Relaxed structures: Fm-3m Pt(100) on Fd-3m ZnAl2S4(100)

13 cells of Pt(100) on 2 of ZnAl2S4(100), with [05-1] along [001]; the film is strained by −0.5% and −0.5% in the plane and +0.9% along its normal. The learned potential PET-MAD placed the film on the substrate, for up to three pairs of terminations. DFT then relaxed up to 6 Å on each side of the interface, with the rest of the substrate held and the rest of the film rigid, and the same atoms of each slab alone.

The interface (Al32Pt78S64Zn16), relaxed in r2SCAN+rVV10:
190
Lattice="7.0583 7.0583 0 -7.0583 7.0583 0 0 0 44.8" pbc="T T F"
S -0.55 1.681 6.572
S -0.55 8.74 6.572
S -2.924 5.443 7.012
S 4.134 5.443 7.012
Al -1.651 7.12 7.449
Al 5.408 7.12 7.449
Zn -0.068 2.797 8.427
Zn -0.068 9.855 8.427
Al -3.469 5.366 9.271
Al 3.59 5.366 9.271
S -5.082 7.123 9.266
S 1.976 7.123 9.266
S 1.865 3.522 9.515
S 1.865 10.581 9.515
S -1.948 3.474 9.661
S -1.846 7.156 9.7
S 5.212 7.156 9.7
S -1.948 10.532 9.661
Al -3.617 8.799 9.862
Al 3.441 8.799 9.862
Zn -6.781 7.113 10.803
Zn 0.277 7.113 10.803
S -3.559 5.2 11.877
S 3.499 5.2 11.877
Al -1.79 3.596 12.039
Al 1.733 3.616 12.035
Al -1.79 10.655 12.039
Al 1.733 10.674 12.035
S 0.013 1.943 12.14
S -0.004 5.215 12.123
S -3.574 9.024 12.118
S 0.013 9.001 12.14
S 3.484 9.024 12.118
S -0.005 12.274 12.123
Zn -3.529 7.058 13.295
Zn 3.529 7.058 13.295
Al 0 1.765 14.543
S -1.635 3.529 14.451
S 1.635 3.529 14.451
Al 0 5.294 14.543
Al 0 8.823 14.543
S -1.635 10.587 14.451
S 1.635 10.587 14.451
Al 0 12.352 14.543
S -5.423 7.058 14.634
S -1.635 7.058 14.634
S 1.635 7.058 14.634
S 5.423 7.058 14.634
Zn -3.529 3.529 15.79
Zn 3.529 3.529 15.79
S 0 1.635 16.946
S 0 5.423 16.946
S 0 8.693 16.946
S 0 12.482 16.946
Al -5.294 7.058 17.038
Al -1.765 7.058 17.038
Al 1.765 7.058 17.038
Al 5.294 7.058 17.038
S -3.529 5.423 17.13
S 3.529 5.423 17.13
S -3.529 8.693 17.13
S 3.529 8.693 17.13
Zn 0 3.529 18.286
Zn 0 10.587 18.286
S -5.164 7.058 19.442
S -1.894 7.058 19.442
S 1.894 7.058 19.442
S 5.164 7.058 19.442
Al -3.529 5.294 19.534
Al 3.529 5.294 19.534
Al -3.529 8.823 19.534
Al 3.529 8.823 19.534
S -1.894 3.529 19.625
S 1.894 3.529 19.625
S -1.894 10.587 19.625
S 1.894 10.587 19.625
Zn 0 0 20.781
Zn 0 7.058 20.781
S 3.51 5.144 21.937
S 3.523 8.998 21.929
Al -1.755 3.575 22.037
S -3.53 5.198 21.951
S -3.528 8.912 21.963
S 0.024 8.988 22.026
Al -1.798 10.579 22.031
Al 1.78 10.63 22.044
S 0.002 1.896 22.127
Al 1.776 3.486 22.056
S 0.07 5.159 22.113
S -0.009 12.209 22.075
Zn 3.559 7.081 23.18
Zn -3.42 7.039 23.386
Al -0.03 8.801 24.312
S -1.706 3.634 24.429
S -1.697 10.538 24.443
Al -0.173 12.361 24.418
Al -0.166 1.782 24.504
S 1.637 3.446 24.506
Al 0.063 5.245 24.509
S 5.382 7.065 24.503
S 1.547 10.605 24.497
S -1.431 7.015 24.592
S -5.482 6.966 24.722
S 1.726 7.14 24.676
Zn -3.622 3.83 25.943
Zn -3.513 10.382 26.125
Al 2.587 7.727 26.73
S -3.018 8.185 26.735
S -0.912 1.795 26.889
Al -4.931 6.42 26.888
S -0.804 12.431 26.981
S 0.426 4.987 27.1
Pt 4.003 9.332 27.803
Pt -0.011 0.185 28.22
Pt -3.589 4.947 28.199
Pt 2.274 3.723 28.307
Pt -1.439 8.552 28.343
Pt 1.236 9.027 28.338
Pt -2.119 11.155 28.31
Pt 0.799 11.601 28.305
Pt 4.316 6.733 28.376
Pt -0.392 3.267 28.482
Pt -1.146 5.923 28.451
Pt 1.656 6.352 28.472
Pt -4.495 8.155 28.489
Pt -5.405 6.324 30.327
Pt -2.728 6.891 30.327
Pt 2.812 7.982 30.333
Pt 5.482 8.559 30.312
Pt -3.2 9.674 30.344
Pt 2.257 10.669 30.324
Pt -2.175 4.169 30.404
Pt 0.027 7.473 30.432
Pt -0.464 10.159 30.356
Pt -1.045 12.861 30.422
Pt 1.088 1.999 30.456
Pt 0.563 4.727 30.508
Pt 3.302 5.262 30.465
Pt -3.789 5.274 32.343
Pt -4.308 7.978 32.347
Pt -1.618 8.552 32.349
Pt 1.134 9.085 32.349
Pt 0.034 0.376 32.375
Pt -0.539 3.087 32.403
Pt 2.218 3.638 32.392
Pt -1.085 5.839 32.384
Pt 1.66 6.386 32.395
Pt 4.379 6.933 32.36
Pt 3.827 9.618 32.356
Pt -2.115 11.255 32.389
Pt 0.589 11.784 32.353
Pt 1.115 2.026 34.336
Pt -2.143 4.198 34.336
Pt 0.572 4.741 34.336
Pt 3.287 5.284 34.336
Pt -5.4 6.37 34.336
Pt -2.686 6.913 34.336
Pt 0.029 7.456 34.336
Pt 2.744 7.999 34.336
Pt 5.459 8.541 34.336
Pt -3.228 9.627 34.336
Pt -0.514 10.17 34.336
Pt 2.201 10.713 34.336
Pt -1.057 12.885 34.336
Pt 0.029 0.397 36.313
Pt -0.514 3.111 36.313
Pt 2.201 3.654 36.313
Pt -3.771 5.283 36.313
Pt -1.056 5.826 36.313
Pt 1.658 6.369 36.313
Pt 4.373 6.912 36.313
Pt -4.314 7.998 36.313
Pt -1.599 8.541 36.313
Pt 1.115 9.084 36.313
Pt 3.83 9.627 36.313
Pt -2.142 11.256 36.313
Pt 0.572 11.799 36.313
Pt 1.115 2.028 38.241
Pt -2.143 4.2 38.241
Pt 0.572 4.743 38.241
Pt 3.287 5.285 38.241
Pt -5.401 6.371 38.241
Pt -2.686 6.914 38.241
Pt 0.029 7.457 38.241
Pt 2.744 8 38.241
Pt 5.458 8.543 38.241
Pt -3.229 9.629 38.241
Pt -0.514 10.172 38.241
Pt 2.201 10.715 38.241
Pt -1.057 12.887 38.241

The strained slab of Fm-3m Pt(100) alone (Pt78), relaxed in r2SCAN+rVV10:
78
Lattice="7.0583 7.0583 0 -7.0583 7.0583 0 0 0 23.04" pbc="T T F"
Pt 0.036 0.396 6.645
Pt -0.507 3.11 6.645
Pt 2.208 3.653 6.645
Pt -3.764 5.282 6.645
Pt -1.049 5.825 6.645
Pt 1.665 6.368 6.645
Pt 4.38 6.911 6.645
Pt -4.307 7.997 6.645
Pt -1.593 8.54 6.645
Pt 1.122 9.083 6.645
Pt 3.837 9.626 6.645
Pt -2.136 11.255 6.645
Pt 0.579 11.797 6.645
Pt 1.122 2.024 8.569
Pt -2.136 4.196 8.569
Pt 0.579 4.739 8.569
Pt 3.294 5.282 8.569
Pt -5.394 6.368 8.569
Pt -2.679 6.91 8.569
Pt 0.036 7.454 8.569
Pt 2.751 7.997 8.569
Pt 5.465 8.54 8.569
Pt -3.222 9.625 8.569
Pt -0.507 10.168 8.569
Pt 2.208 10.711 8.569
Pt -1.05 12.883 8.569
Pt 0.035 0.395 10.533
Pt -0.508 3.11 10.533
Pt 2.207 3.652 10.533
Pt -3.765 5.281 10.533
Pt -1.051 5.824 10.533
Pt 1.664 6.367 10.533
Pt 4.379 6.91 10.533
Pt -4.308 7.996 10.533
Pt -1.594 8.539 10.533
Pt 1.121 9.082 10.533
Pt 3.836 9.625 10.533
Pt -2.136 11.254 10.533
Pt 0.578 11.797 10.533
Pt 1.121 2.023 12.505
Pt -2.137 4.195 12.505
Pt 0.578 4.738 12.505
Pt 3.293 5.281 12.505
Pt -5.394 6.367 12.505
Pt -2.68 6.91 12.505
Pt 0.035 7.453 12.505
Pt 2.75 7.996 12.505
Pt 5.465 8.539 12.505
Pt -3.223 9.625 12.505
Pt -0.508 10.168 12.505
Pt 2.207 10.711 12.505
Pt -1.051 12.882 12.505
Pt 0.035 0.394 14.482
Pt -0.508 3.109 14.482
Pt 2.207 3.652 14.482
Pt -3.765 5.28 14.482
Pt -1.05 5.824 14.482
Pt 1.664 6.366 14.482
Pt 4.379 6.909 14.482
Pt -4.308 7.995 14.482
Pt -1.593 8.538 14.482
Pt 1.121 9.081 14.482
Pt 3.836 9.624 14.482
Pt -2.136 11.253 14.482
Pt 0.578 11.796 14.482
Pt 1.121 2.025 16.41
Pt -2.137 4.197 16.41
Pt 0.578 4.74 16.41
Pt 3.293 5.283 16.41
Pt -5.394 6.369 16.41
Pt -2.68 6.912 16.41
Pt 0.035 7.455 16.41
Pt 2.75 7.998 16.41
Pt 5.464 8.54 16.41
Pt -3.223 9.626 16.41
Pt -0.508 10.169 16.41
Pt 2.207 10.712 16.41
Pt -1.051 12.884 16.41
